Relaxed structures from a DFT study of the reaction O-H* + Ti(OiPr)4 → O-Ti(OiPr)3* + iPrOH (first ligand exchange) on hydroxylated anatase TiO2(001), with 4.7 terminal OH per nm²

They can include metastable forms and reference structures, such as a clean host or a free molecule. Learned potentials proposed many of the starting structures, and made any amorphous part.

A slab (C12H40O82Ti37), relaxed in r2SCAN+rVV10 with the first 63 atoms held:
171
Lattice="11.3252 0 0 0 11.3252 0 0 0 30" pbc="T T F"
H 8.209 0.358 6
H 1.219 0.565 6.51
H 5.074 3.08 6.616
O 7.602 0.597 6.709
H 11.316 2.146 6.725
O 0.296 0.587 6.818
O 3.492 0.589 6.821
H 3.692 1.567 6.768
H 7.426 2.144 6.76
O 11.254 3.138 6.787
O 4.137 3.077 6.883
O 7.269 3.125 6.881
O 0.017 5.879 7.621
O 3.733 5.895 7.627
O 7.56 5.909 7.598
O 11.28 9.149 7.622
O 3.805 9.166 7.598
O 7.571 9.197 7.658
Ti 11.31 4.165 8.206
Ti 3.755 10.856 8.22
Ti 7.536 10.867 8.233
Ti 3.772 4.221 8.28
Ti 7.527 4.213 8.252
Ti 11.322 10.812 8.269
Ti -0.001 7.499 8.414
Ti 3.772 7.538 8.405
Ti 7.549 7.511 8.417
O 5.666 11.151 8.643
O 1.909 3.917 8.657
O 9.411 4.004 8.693
O 9.453 11.131 8.65
O 5.644 4.198 8.778
O 5.663 7.532 8.775
O 9.434 7.519 8.785
O 1.884 7.566 8.78
O 1.871 10.9 8.752
O 3.765 3.738 10.233
O 7.541 3.722 10.218
O 11.323 3.737 10.187
O 7.551 11.246 10.197
O 11.315 11.25 10.237
O 3.781 11.277 10.204
O 3.774 7.502 10.328
O 7.546 7.479 10.333
O 11.324 7.494 10.337
Ti 1.874 3.714 10.639
Ti 9.431 3.734 10.633
Ti 5.655 11.305 10.639
Ti 9.438 11.298 10.65
Ti 5.659 3.75 10.664
Ti 1.887 7.501 10.727
Ti 5.658 7.518 10.728
Ti 9.437 7.509 10.728
Ti 1.89 11.271 10.658
O 1.876 1.839 11.058
O 5.665 1.846 11.059
O 9.434 1.844 11.06
O 1.883 5.615 11.093
O 5.657 5.631 11.125
O 9.435 5.617 11.103
O 1.894 9.389 11.119
O 5.66 9.404 11.093
O 9.427 9.398 11.096
O 1.908 11.29 12.65
O 5.657 11.286 12.598
O 9.426 11.298 12.631
O 1.884 3.725 12.668
O 5.641 3.73 12.693
O 9.448 3.729 12.686
O 1.879 7.498 12.696
O 5.673 7.517 12.702
O 9.414 7.522 12.669
Ti 1.893 9.409 13.037
Ti 5.666 9.41 13.033
Ti 9.421 9.417 13.028
Ti 5.676 1.829 13.075
Ti 1.902 1.856 13.086
Ti 9.427 1.86 13.104
Ti 1.878 5.596 13.126
Ti 5.648 5.589 13.139
Ti 9.421 5.608 13.098
O 3.778 9.404 13.43
O 11.319 9.43 13.417
O 7.545 9.465 13.442
O 0.017 1.817 13.519
O 3.776 1.843 13.515
O 7.551 1.88 13.514
O 11.31 5.619 13.536
O 3.765 5.638 13.585
O 7.534 5.613 13.56
O 5.652 1.339 14.956
O 9.424 6.027 14.998
O 1.884 9.402 14.979
O 5.657 9.438 14.988
O 9.436 9.354 14.981
O 1.916 1.64 15.075
O 9.451 1.58 15.055
O 1.84 5.772 15.091
O 5.673 5.752 15.132
Ti 11.323 9.396 15.326
Ti 3.777 9.379 15.351
Ti 7.545 9.42 15.375
Ti 0.018 1.379 15.463
Ti 3.796 1.353 15.469
Ti 7.529 1.375 15.503
Ti 7.552 6.072 15.526
Ti 11.292 6.076 15.502
Ti 3.753 6.026 15.571
O 0.055 7.749 16.111
O 3.766 7.74 16.134
O 7.48 7.747 16.132
O 11.316 11.033 16.129
O 3.728 11.019 16.152
O 7.603 10.995 16.233
O 7.312 2.524 16.762
O 0.035 2.512 16.878
O 4.184 2.504 16.852
H 7.569 4.021 16.875
H 11.29 4.079 16.92
H 5.14 2.543 17.048
O 3.67 5.038 17.029
O 7.898 4.978 16.977
O 10.962 5.023 16.975
H 3.756 4.049 17.064
H 10.571 2.514 17.487
H 9.583 8.775 17.531
H 8.49 2.668 17.82
O 9.271 2.931 18.397
O 9.359 6.958 18.375
C 9.54 8.343 18.54
Ti 9.382 5.201 18.628
H 9.978 0.364 18.65
H 1.41 3.347 18.679
H 5.742 4.377 18.667
H 0.344 8.09 18.745
H 7.424 8.737 18.724
H 1.176 5.797 19.033
H 7.504 0.96 19.055
H 6.795 6.561 19.297
C 10.855 8.608 19.252
C 8.348 8.942 19.267
H 11.077 9.676 19.264
H 11.242 1.38 19.365
H 8.466 10.023 19.352
C 10.229 1.002 19.503
C 9.226 2.128 19.632
C 1.61 3.793 19.653
H 2.686 3.96 19.731
C 5.626 4.808 19.662
O 10.792 4.888 19.708
H 4.698 5.383 19.664
O 8.02 5.001 19.805
C 0.865 5.106 19.827
C 7.814 1.636 19.856
H 7.123 2.475 19.9
C 6.804 5.709 19.989
H 10.797 8.252 20.282
H 8.267 8.52 20.271
H 10.212 0.387 20.406
H 9.522 2.819 20.421
H 1.311 3.089 20.434
H 5.541 4.002 20.395
H 7.764 1.092 20.801
C 1.147 5.724 21.186
H 2.215 5.93 21.291
H 0.6 6.656 21.315
C 6.75 6.214 21.42
H 5.851 6.813 21.583
H 7.624 6.825 21.648
H 0.847 5.035 21.978
H 6.736 5.369 22.112

A slab (C12H40O82Ti37), relaxed in r2SCAN+rVV10 with the first 63 atoms held:
171
Lattice="11.3252 0 0 0 11.3252 0 0 0 30" pbc="T T F"
H 8.209 0.358 6
H 1.219 0.565 6.51
H 5.074 3.08 6.616
O 7.602 0.597 6.709
H 11.316 2.146 6.725
O 0.296 0.587 6.818
O 3.492 0.589 6.821
H 3.692 1.567 6.768
H 7.426 2.144 6.76
O 11.254 3.138 6.787
O 4.137 3.077 6.883
O 7.269 3.125 6.881
O 0.017 5.879 7.621
O 3.733 5.895 7.627
O 7.56 5.909 7.598
O 11.28 9.149 7.622
O 3.805 9.166 7.598
O 7.571 9.197 7.658
Ti 11.31 4.165 8.206
Ti 3.755 10.856 8.22
Ti 7.536 10.867 8.233
Ti 3.772 4.221 8.28
Ti 7.527 4.213 8.252
Ti 11.322 10.812 8.269
Ti -0.001 7.499 8.414
Ti 3.772 7.538 8.405
Ti 7.549 7.511 8.417
O 5.666 11.151 8.643
O 1.909 3.917 8.657
O 9.411 4.004 8.693
O 9.453 11.131 8.65
O 5.644 4.198 8.778
O 5.663 7.532 8.775
O 9.434 7.519 8.785
O 1.884 7.566 8.78
O 1.871 10.9 8.752
O 3.765 3.738 10.233
O 7.541 3.722 10.218
O 11.323 3.737 10.187
O 7.551 11.246 10.197
O 11.315 11.25 10.237
O 3.781 11.277 10.204
O 3.774 7.502 10.328
O 7.546 7.479 10.333
O 11.324 7.494 10.337
Ti 1.874 3.714 10.639
Ti 9.431 3.734 10.633
Ti 5.655 11.305 10.639
Ti 9.438 11.298 10.65
Ti 5.659 3.75 10.664
Ti 1.887 7.501 10.727
Ti 5.658 7.518 10.728
Ti 9.437 7.509 10.728
Ti 1.89 11.271 10.658
O 1.876 1.839 11.058
O 5.665 1.846 11.059
O 9.434 1.844 11.06
O 1.883 5.615 11.093
O 5.657 5.631 11.125
O 9.435 5.617 11.103
O 1.894 9.389 11.119
O 5.66 9.404 11.093
O 9.427 9.398 11.096
O 5.655 11.286 12.597
O 9.43 11.299 12.633
O 1.883 3.725 12.669
O 5.642 3.729 12.693
O 9.45 3.729 12.685
O 1.877 7.498 12.696
O 5.674 7.517 12.702
O 9.414 7.522 12.668
O 1.906 11.29 12.651
Ti 1.891 9.408 13.039
Ti 5.664 9.409 13.033
Ti 9.421 9.418 13.029
Ti 5.675 1.828 13.074
Ti 1.901 1.856 13.087
Ti 9.43 1.861 13.106
Ti 1.877 5.596 13.127
Ti 5.647 5.588 13.137
Ti 9.421 5.609 13.096
O 3.776 9.401 13.431
O 11.318 9.426 13.42
O 7.544 9.466 13.441
O 0.019 1.816 13.525
O 3.777 1.841 13.514
O 7.553 1.878 13.513
O 11.309 5.618 13.54
O 3.764 5.636 13.582
O 7.535 5.61 13.557
O 5.653 1.332 14.951
O 9.421 6.04 14.994
O 1.883 9.402 14.98
O 5.655 9.445 14.987
O 9.435 9.355 14.982
O 1.918 1.647 15.078
O 9.454 1.596 15.061
O 1.839 5.778 15.094
O 5.674 5.756 15.127
Ti 11.321 9.396 15.329
Ti 3.774 9.378 15.353
Ti 7.543 9.425 15.373
Ti 0.021 1.386 15.471
Ti 3.797 1.35 15.468
Ti 7.53 1.38 15.499
Ti 7.553 6.078 15.521
Ti 11.288 6.078 15.503
Ti 3.754 6.026 15.568
O 3.767 7.74 16.138
O 0.054 7.752 16.118
O 7.468 7.75 16.124
O 11.314 11.038 16.126
O 3.725 11.018 16.153
O 7.605 11.002 16.23
O 4.202 2.497 16.849
O 7.298 2.533 16.753
O 0.05 2.508 16.902
H 7.574 4.02 16.864
H 11.281 4.065 16.912
H 5.162 2.533 17.028
H 3.79 4.033 17.044
O 3.689 5.023 17.014
O 7.902 4.977 16.972
O 10.947 5.01 16.96
H 10.576 2.507 17.496
H 9.515 8.852 17.558
H 8.479 2.673 17.82
O 9.354 6.985 18.306
O 9.26 2.935 18.395
C 9.476 8.366 18.544
H 5.902 4.038 18.615
Ti 9.359 5.23 18.603
H 1.391 6.304 18.573
H 0.298 8.295 18.724
H 7.341 8.645 18.738
H 10.242 0.462 18.792
H 7.702 0.78 18.924
H 1.061 3.887 19.013
H 6.6 6.398 19.124
C 10.765 8.654 19.29
C 8.255 8.88 19.285
H 8.322 9.962 19.404
H 11.318 1.664 19.522
H 4.673 4.949 19.486
H 10.877 9.726 19.456
C 10.355 1.162 19.624
C 9.209 2.15 19.64
C 5.671 4.519 19.566
H 2.681 5.657 19.581
C 1.615 5.883 19.552
H 7.059 2.214 19.742
O 10.746 4.897 19.7
C 7.86 1.477 19.751
C 0.807 4.622 19.791
O 8.001 5.055 19.79
C 6.693 5.599 19.873
H 1.389 6.625 20.321
H 10.752 8.148 20.259
H 8.199 8.424 20.275
H 9.338 2.88 20.44
H 5.667 3.764 20.356
H 10.363 0.591 20.555
H 7.807 0.918 20.687
H 2.146 3.747 21.238
C 1.092 4.022 21.159
H 0.487 3.131 21.331
C 6.487 6.175 21.264
H 5.506 6.65 21.338
H 7.252 6.915 21.498
H 0.861 4.75 21.94
H 6.546 5.377 22.008

A slab (C12H40O82Ti37), relaxed in r2SCAN+rVV10 with the first 63 atoms held:
171
Lattice="11.3252 0 0 0 11.3252 0 0 0 30" pbc="T T F"
H 8.209 0.358 6
H 1.219 0.565 6.51
H 5.074 3.08 6.616
O 7.602 0.597 6.709
H 11.316 2.146 6.725
O 0.296 0.587 6.818
O 3.492 0.589 6.821
H 3.692 1.567 6.768
H 7.426 2.144 6.76
O 11.254 3.138 6.787
O 4.137 3.077 6.883
O 7.269 3.125 6.881
O 0.017 5.879 7.621
O 3.733 5.895 7.627
O 7.56 5.909 7.598
O 11.28 9.149 7.622
O 3.805 9.166 7.598
O 7.571 9.197 7.658
Ti 11.31 4.165 8.206
Ti 3.755 10.856 8.22
Ti 7.536 10.867 8.233
Ti 3.772 4.221 8.28
Ti 7.527 4.213 8.252
Ti 11.322 10.812 8.269
Ti -0.001 7.499 8.414
Ti 3.772 7.538 8.405
Ti 7.549 7.511 8.417
O 5.666 11.151 8.643
O 1.909 3.917 8.657
O 9.411 4.004 8.693
O 9.453 11.131 8.65
O 5.644 4.198 8.778
O 5.663 7.532 8.775
O 9.434 7.519 8.785
O 1.884 7.566 8.78
O 1.871 10.9 8.752
O 3.765 3.738 10.233
O 7.541 3.722 10.218
O 11.323 3.737 10.187
O 7.551 11.246 10.197
O 11.315 11.25 10.237
O 3.781 11.277 10.204
O 3.774 7.502 10.328
O 7.546 7.479 10.333
O 11.324 7.494 10.337
Ti 1.874 3.714 10.639
Ti 9.431 3.734 10.633
Ti 5.655 11.305 10.639
Ti 9.438 11.298 10.65
Ti 5.659 3.75 10.664
Ti 1.887 7.501 10.727
Ti 5.658 7.518 10.728
Ti 9.437 7.509 10.728
Ti 1.89 11.271 10.658
O 1.876 1.839 11.058
O 5.665 1.846 11.059
O 9.434 1.844 11.06
O 1.883 5.615 11.093
O 5.657 5.631 11.125
O 9.435 5.617 11.103
O 1.894 9.389 11.119
O 5.66 9.404 11.093
O 9.427 9.398 11.096
O 1.902 11.284 12.637
O 5.65 11.294 12.611
O 9.428 11.293 12.624
O 1.888 3.728 12.669
O 5.641 3.739 12.692
O 9.441 3.736 12.686
O 1.882 7.497 12.699
O 5.676 7.521 12.699
O 9.421 7.52 12.671
Ti 1.892 9.404 13.038
Ti 5.669 9.418 13.033
Ti 9.421 9.416 13.029
Ti 1.894 1.839 13.089
Ti 5.66 1.838 13.101
Ti 9.422 1.852 13.099
Ti 1.882 5.581 13.113
Ti 5.663 5.593 13.129
Ti 9.426 5.603 13.098
O 3.778 9.439 13.431
O 11.32 9.448 13.423
O 7.548 9.482 13.442
O 0.001 1.849 13.505
O 3.765 1.875 13.537
O 7.544 1.887 13.514
O 0.003 5.629 13.545
O 7.538 5.627 13.563
O 3.77 5.665 13.569
O 5.646 1.417 14.991
O 1.873 1.485 15.013
O 9.453 1.487 15.019
O 9.435 5.984 15.008
O 9.436 9.308 14.982
O 1.887 9.363 14.983
O 5.661 9.388 14.986
O 1.871 5.689 15.123
O 5.668 5.742 15.143
Ti 3.779 9.386 15.347
Ti 11.324 9.369 15.329
Ti 0.007 1.329 15.446
Ti 7.547 9.406 15.377
Ti 3.772 1.354 15.502
Ti 7.53 1.37 15.499
Ti 3.759 6.023 15.533
Ti 11.303 6.038 15.511
Ti 7.566 6.058 15.539
O 0.068 7.705 16.108
O 3.78 7.695 16.108
O 7.491 7.725 16.149
O 11.296 10.983 16.148
O 3.752 10.977 16.173
O 7.588 10.974 16.229
O 7.506 2.54 16.736
O 0.044 2.483 16.843
O 3.768 2.437 16.872
H 7.631 4.014 16.883
H 11.278 4.051 16.924
H 3.726 3.428 16.997
O 7.903 4.995 17.01
O 10.963 4.999 16.998
O 3.741 4.991 17.074
H 10.611 2.483 17.489
H 9.559 8.728 17.518
H 8.571 2.683 17.784
H 4.37 5.23 17.768
O 9.322 2.952 18.42
O 9.41 6.946 18.445
C 9.564 8.34 18.545
H 6.084 6.175 18.575
H 9.996 0.384 18.682
H 1.485 3.387 18.661
Ti 9.418 5.188 18.657
H 0.38 8.148 18.676
H 7.445 8.613 18.835
H 7.515 0.974 18.991
H 1.185 5.831 19.011
C 10.897 8.663 19.196
H 11.09 9.736 19.162
H 8.425 10.028 19.247
H 5.55 4.618 19.266
C 8.382 8.939 19.289
C 10.214 1.014 19.55
H 11.233 1.392 19.454
C 5.816 5.656 19.498
C 9.212 2.144 19.642
C 1.68 3.839 19.634
H 2.754 4.024 19.709
O 10.842 4.879 19.732
C 7.787 1.659 19.797
H 7.094 2.5 19.785
C 0.907 5.135 19.816
O 8.088 4.973 19.87
H 4.956 6.153 19.954
H 10.889 8.343 20.24
H 8.398 8.629 20.336
H 10.16 0.392 20.446
H 1.4 3.129 20.417
H 9.475 2.825 20.452
C 7.003 5.652 20.453
H 7.305 6.691 20.64
H 7.681 1.133 20.748
C 1.204 5.772 21.165
H 2.264 6.021 21.244
H 0.622 6.683 21.302
H 6.322 3.963 21.611
C 6.661 4.988 21.778
H 0.95 5.076 21.967
H 5.868 5.537 22.29
H 7.541 4.96 22.423

A slab (C12H40O82Ti37), relaxed in r2SCAN+rVV10 with the first 63 atoms held:
171
Lattice="11.3252 0 0 0 11.3252 0 0 0 30" pbc="T T F"
H 8.209 0.358 6
H 1.219 0.565 6.51
H 5.074 3.08 6.616
O 7.602 0.597 6.709
H 11.316 2.146 6.725
O 0.296 0.587 6.818
O 3.492 0.589 6.821
H 3.692 1.567 6.768
H 7.426 2.144 6.76
O 11.254 3.138 6.788
O 4.137 3.077 6.883
O 7.269 3.125 6.881
O 0.017 5.879 7.621
O 3.733 5.895 7.627
O 7.56 5.909 7.598
O 11.28 9.149 7.622
O 3.805 9.166 7.598
O 7.571 9.197 7.658
Ti 11.31 4.165 8.206
Ti 3.755 10.856 8.22
Ti 7.536 10.867 8.233
Ti 3.772 4.221 8.28
Ti 7.527 4.213 8.252
Ti 11.322 10.812 8.269
Ti -0.001 7.499 8.414
Ti 3.772 7.538 8.405
Ti 7.549 7.511 8.417
O 9.453 11.131 8.65
O 5.666 11.151 8.643
O 1.91 3.917 8.657
O 9.411 4.004 8.693
O 5.644 4.198 8.778
O 5.663 7.532 8.775
O 9.434 7.519 8.785
O 1.884 7.566 8.78
O 1.871 10.9 8.752
O 3.765 3.738 10.233
O 7.541 3.722 10.218
O 11.323 3.737 10.187
O 7.551 11.246 10.197
O 11.315 11.25 10.237
O 3.781 11.277 10.204
O 3.774 7.502 10.328
O 7.546 7.479 10.333
O 11.324 7.494 10.337
Ti 1.874 3.714 10.639
Ti 9.431 3.734 10.633
Ti 5.655 11.305 10.639
Ti 9.438 11.298 10.65
Ti 5.659 3.75 10.664
Ti 1.887 7.501 10.727
Ti 5.658 7.518 10.728
Ti 9.437 7.51 10.728
Ti 1.89 11.271 10.658
O 1.876 1.839 11.058
O 5.665 1.846 11.06
O 9.434 1.844 11.06
O 1.883 5.615 11.093
O 5.657 5.632 11.125
O 9.435 5.617 11.103
O 1.894 9.389 11.119
O 5.66 9.404 11.093
O 9.427 9.398 11.096
O 5.658 11.285 12.598
O 9.435 11.298 12.637
O 1.864 3.719 12.673
O 5.667 3.721 12.694
O 9.438 3.725 12.68
O 1.896 7.506 12.686
O 5.65 7.52 12.697
O 9.43 7.516 12.68
O 1.886 11.292 12.651
Ti 1.888 9.408 13.04
Ti 5.662 9.409 13.03
Ti 9.433 9.418 13.029
Ti 5.658 1.828 13.07
Ti 1.88 1.853 13.104
Ti 9.435 1.87 13.093
Ti 1.883 5.6 13.117
Ti 5.661 5.592 13.127
Ti 9.429 5.609 13.119
O 3.774 9.431 13.437
O 7.546 9.41 13.429
O 11.323 9.399 13.427
O 3.768 1.85 13.522
O 7.556 1.825 13.512
O 11.314 1.813 13.547
O 11.321 5.607 13.547
O 3.771 5.594 13.552
O 7.539 5.61 13.56
O 5.669 1.366 14.95
O 1.888 5.94 15.05
O 9.432 5.955 15.034
O 1.885 9.424 14.992
O 9.437 9.437 14.977
O 5.661 9.471 14.986
O 1.891 1.643 15.076
O 9.415 1.704 15.099
O 5.648 5.847 15.088
Ti 11.32 9.424 15.347
Ti 3.776 9.436 15.355
Ti 7.548 9.418 15.354
Ti 3.794 1.4 15.481
Ti 7.536 1.388 15.47
Ti 11.317 1.43 15.519
Ti 3.774 6.088 15.518
Ti 7.551 6.09 15.544
Ti 11.313 6.115 15.51
O 3.789 7.777 16.123
O 0.004 11.081 16.144
O 7.53 7.798 16.152
O 11.319 7.814 16.162
O 3.731 11.051 16.186
O 7.599 11.06 16.159
O 4.11 2.525 16.82
O 7.102 2.547 16.832
H 3.911 3.511 16.924
H 11.196 4.072 16.92
O 11.282 5.07 16.928
O 0.01 2.523 16.962
H 6.138 2.57 17.005
H 7.502 4.077 16.994
O 3.688 5.017 16.985
O 7.624 5.066 16.977
H 0.706 2.532 17.687
H 3.107 5.216 17.777
H 1.926 7.194 17.755
H 2.352 0.906 18.166
H 9.47 4.982 18.715
C 1.96 7.04 18.839
H 9.487 2.521 18.887
O 1.724 2.691 18.91
O 2.168 5.636 19.045
H 11.138 6.936 18.967
H 4.078 7.433 18.976
H 0.131 0.572 19.197
C 2.153 1.34 19.154
H 0.485 8.55 19.222
H 3.056 8.861 19.179
H 4.203 1.914 19.439
H 7.92 3.15 19.399
C 0.635 7.487 19.422
C 3.145 7.796 19.409
C 8.981 3.114 19.65
C 9.55 4.517 19.703
C 1.027 0.57 19.821
Ti 1.352 4.215 19.887
C 3.437 1.338 19.957
O 10.939 4.447 20.012
H 1.326 10.859 19.99
H 3.798 0.314 20.078
H 7.814 5.523 20.465
H 0.617 7.333 20.505
H 3.189 7.675 20.494
H 9.094 2.622 20.62
C 8.863 5.393 20.734
H 0.782 1.02 20.787
H 9.333 6.376 20.777
H 3.27 1.77 20.946
O 2.004 4.052 21.551
H 8.916 4.932 21.724
H 11.059 3.145 22.644
H 0.126 5.674 22.591
C 1.615 4.154 22.912
H 1.757 6.307 22.897
H 1.08 2.068 23.063
C 1.039 5.535 23.177
C 0.635 3.045 23.254
H 2.531 4.025 23.503
H 0.794 5.655 24.234
H 0.35 3.095 24.307

A slab (H12O78Ti36), relaxed in r2SCAN+rVV10 with the first 63 atoms held:
126
Lattice="11.3252 0 0 0 11.3252 0 0 0 30" pbc="T T F"
H 8.209 0.358 6
H 1.219 0.565 6.51
H 5.074 3.08 6.616
O 7.602 0.597 6.709
H 11.316 2.146 6.725
O 0.296 0.587 6.818
O 3.492 0.589 6.821
H 3.692 1.567 6.768
H 7.426 2.144 6.76
O 11.254 3.138 6.788
O 4.137 3.077 6.883
O 7.269 3.125 6.881
O 0.017 5.879 7.621
O 3.733 5.895 7.627
O 7.56 5.909 7.598
O 11.28 9.149 7.622
O 3.805 9.166 7.598
O 7.571 9.197 7.658
Ti 11.31 4.165 8.206
Ti 3.755 10.856 8.22
Ti 7.536 10.867 8.233
Ti 3.772 4.221 8.28
Ti 7.527 4.213 8.252
Ti 11.322 10.812 8.269
Ti -0.001 7.499 8.414
Ti 3.772 7.538 8.405
Ti 7.549 7.511 8.417
O 9.453 11.131 8.65
O 5.666 11.151 8.643
O 1.91 3.917 8.657
O 9.411 4.004 8.693
O 5.644 4.198 8.778
O 5.663 7.532 8.775
O 9.434 7.519 8.785
O 1.884 7.566 8.78
O 1.871 10.9 8.752
O 3.765 3.738 10.233
O 7.541 3.722 10.218
O 11.323 3.737 10.187
O 7.551 11.246 10.197
O 11.315 11.25 10.237
O 3.781 11.277 10.204
O 3.774 7.502 10.328
O 7.546 7.479 10.333
O 11.324 7.494 10.337
Ti 1.874 3.714 10.639
Ti 9.431 3.734 10.633
Ti 5.655 11.305 10.639
Ti 9.438 11.298 10.65
Ti 5.659 3.75 10.664
Ti 1.887 7.501 10.727
Ti 5.658 7.518 10.728
Ti 9.437 7.51 10.728
Ti 1.89 11.271 10.658
O 1.876 1.839 11.058
O 5.665 1.846 11.06
O 9.434 1.844 11.06
O 1.883 5.615 11.093
O 5.657 5.632 11.125
O 9.435 5.617 11.103
O 1.894 9.389 11.119
O 5.66 9.404 11.093
O 9.427 9.398 11.096
O 5.644 11.288 12.608
O 9.438 11.295 12.637
O 1.869 3.721 12.672
O 5.666 3.722 12.694
O 9.432 3.723 12.68
O 1.886 7.512 12.672
O 5.657 7.517 12.699
O 9.428 7.508 12.686
O 1.884 11.294 12.656
Ti 1.884 9.412 13.039
Ti 5.654 9.409 13.03
Ti 9.427 9.414 13.028
Ti 5.652 1.83 13.085
Ti 1.885 1.859 13.107
Ti 9.43 1.864 13.096
Ti 1.88 5.611 13.097
Ti 5.666 5.589 13.125
Ti 9.432 5.601 13.126
O 3.768 9.411 13.435
O 7.542 9.407 13.421
O 11.32 9.38 13.426
O 3.761 1.842 13.537
O 7.552 1.809 13.508
O 11.314 1.807 13.549
O 3.776 5.615 13.529
O 11.322 5.596 13.541
O 7.54 5.616 13.575
O 5.669 1.45 14.984
O 1.894 6.03 14.993
O 1.877 9.432 14.993
O 9.431 9.426 14.973
O 5.658 9.473 14.979
O 1.878 1.708 15.093
O 9.414 1.7 15.091
O 5.631 5.795 15.113
O 9.452 5.873 15.066
Ti 7.542 9.401 15.344
Ti 11.316 9.403 15.339
Ti 3.77 9.435 15.355
Ti 0.002 1.432 15.518
Ti 3.787 1.421 15.521
Ti 7.544 1.384 15.478
Ti 0.009 6.091 15.509
Ti 3.77 6.103 15.482
Ti 7.556 6.056 15.557
O 3.802 7.782 16.117
O 7.527 7.775 16.127
O 11.304 7.795 16.143
O 7.589 11.051 16.139
O 11.295 11.095 16.103
O 3.735 11.063 16.163
O 4.058 2.493 16.908
O 7.217 2.497 16.91
O 0.233 5.026 16.902
O 3.43 4.977 16.905
O 11.288 2.482 17.044
H 3.856 3.471 16.975
H 0.09 4.044 17.021
H 7.55 4.054 17.042
O 7.614 5.045 16.988
H 6.285 2.488 17.194
H 2.499 4.985 17.188
H 10.818 2.169 17.824

A slab (C9H32O81Ti37), relaxed in r2SCAN+rVV10 with the first 63 atoms held:
159
Lattice="11.3252 0 0 0 11.3252 0 0 0 30" pbc="T T F"
H 8.209 0.358 6
H 1.219 0.565 6.51
H 5.074 3.08 6.616
O 7.602 0.597 6.709
H 11.316 2.146 6.725
O 0.296 0.587 6.818
O 3.492 0.589 6.821
H 3.692 1.567 6.768
H 7.426 2.144 6.76
O 11.254 3.138 6.787
O 4.137 3.077 6.883
O 7.269 3.125 6.881
O 0.017 5.879 7.621
O 3.733 5.895 7.627
O 7.56 5.909 7.598
O 11.28 9.149 7.622
O 3.805 9.166 7.598
O 7.571 9.197 7.658
Ti 11.31 4.165 8.206
Ti 3.755 10.856 8.22
Ti 7.536 10.867 8.233
Ti 3.772 4.221 8.28
Ti 7.527 4.213 8.252
Ti 11.322 10.812 8.269
Ti -0.001 7.499 8.414
Ti 3.772 7.538 8.405
Ti 7.549 7.511 8.417
O 5.666 11.151 8.643
O 1.909 3.917 8.657
O 9.411 4.004 8.693
O 9.453 11.131 8.65
O 5.644 4.198 8.778
O 5.663 7.532 8.775
O 9.434 7.519 8.785
O 1.884 7.566 8.78
O 1.871 10.9 8.752
O 3.765 3.738 10.233
O 7.541 3.722 10.218
O 11.323 3.737 10.187
O 7.551 11.246 10.197
O 11.315 11.25 10.237
O 3.781 11.277 10.204
O 3.774 7.502 10.328
O 7.546 7.479 10.333
O 11.324 7.494 10.337
Ti 1.874 3.714 10.639
Ti 9.431 3.734 10.633
Ti 5.655 11.305 10.639
Ti 9.438 11.298 10.65
Ti 5.659 3.75 10.664
Ti 1.887 7.501 10.727
Ti 5.658 7.518 10.728
Ti 9.437 7.509 10.728
Ti 1.89 11.271 10.658
O 1.876 1.839 11.058
O 5.665 1.846 11.059
O 9.434 1.844 11.06
O 1.883 5.615 11.093
O 5.657 5.631 11.125
O 9.435 5.617 11.103
O 1.894 9.389 11.119
O 5.66 9.404 11.093
O 9.427 9.398 11.096
O 5.652 11.284 12.6
O 9.428 11.297 12.639
O 1.871 3.721 12.672
O 5.662 3.72 12.693
O 9.435 3.723 12.681
O 1.883 7.513 12.671
O 5.656 7.516 12.699
O 9.439 7.509 12.683
O 1.884 11.295 12.654
Ti 1.88 9.413 13.042
Ti 5.657 9.408 13.032
Ti 9.431 9.415 13.031
Ti 5.654 1.826 13.075
Ti 1.877 1.858 13.104
Ti 9.426 1.866 13.103
Ti 1.882 5.61 13.094
Ti 5.67 5.587 13.122
Ti 9.439 5.603 13.123
O 3.769 9.418 13.436
O 7.543 9.395 13.425
O 11.32 9.404 13.432
O 3.762 1.845 13.528
O 7.545 1.82 13.52
O 11.309 1.815 13.55
O 0.005 5.596 13.544
O 3.778 5.613 13.532
O 7.546 5.603 13.557
O 5.663 1.38 14.958
O 1.901 6.048 14.993
O 1.879 9.427 14.994
O 9.431 9.407 14.976
O 5.659 9.477 14.982
O 1.886 1.687 15.087
O 9.395 1.697 15.103
O 5.634 5.805 15.114
O 9.46 5.92 15.057
Ti 3.77 9.44 15.357
Ti 7.544 9.387 15.35
Ti 11.316 9.425 15.356
Ti -0.001 1.44 15.522
Ti 3.785 1.412 15.496
Ti 7.527 1.375 15.487
Ti 7.562 6.047 15.543
Ti 0.019 6.122 15.509
Ti 3.774 6.113 15.479
O 3.811 7.788 16.125
O 7.517 7.771 16.15
O 7.605 11.041 16.144
O 11.287 11.083 16.138
O 11.312 7.811 16.175
O 3.729 11.064 16.172
O 4.13 2.537 16.839
O 7.024 2.455 16.914
O 11.279 2.545 16.945
H 3.871 3.504 16.921
H 0.168 4.049 16.938
O 3.429 4.994 16.917
O 7.669 4.967 16.892
O 0.24 5.057 16.908
H 6.049 2.558 16.996
H 2.491 5 17.178
H 10.456 2.506 17.568
H 9.425 6.626 18.009
O 9.27 2.435 18.442
Ti 7.971 3.804 18.36
H 8.102 0.042 18.627
H 10.399 0.861 19.048
H 7.233 7.224 18.971
C 9.246 6.46 19.08
O 8.82 5.117 19.235
C 9.544 1.432 19.434
H 3.912 3.615 19.412
O 6.529 3.552 19.383
H 8.446 8.438 19.39
H 11.299 5.953 19.467
C 8.146 7.399 19.543
C 8.352 0.505 19.582
H 10.923 7.668 19.684
C 10.549 6.653 19.833
H 7.48 1.06 19.936
H 5.648 5.312 19.942
C 5.747 4.287 20.323
H 8.577 11.043 20.306
C 4.375 3.644 20.398
H 10.762 2.797 20.58
H 7.937 7.249 20.605
C 9.937 2.102 20.738
H 4.461 2.62 20.768
H 10.396 6.488 20.902
H 9.091 2.661 21.146
H 3.729 4.207 21.074
H 10.242 1.355 21.474
H 7.455 4.746 21.555
C 6.46 4.312 21.662
H 6.557 3.296 22.053
H 5.896 4.907 22.382
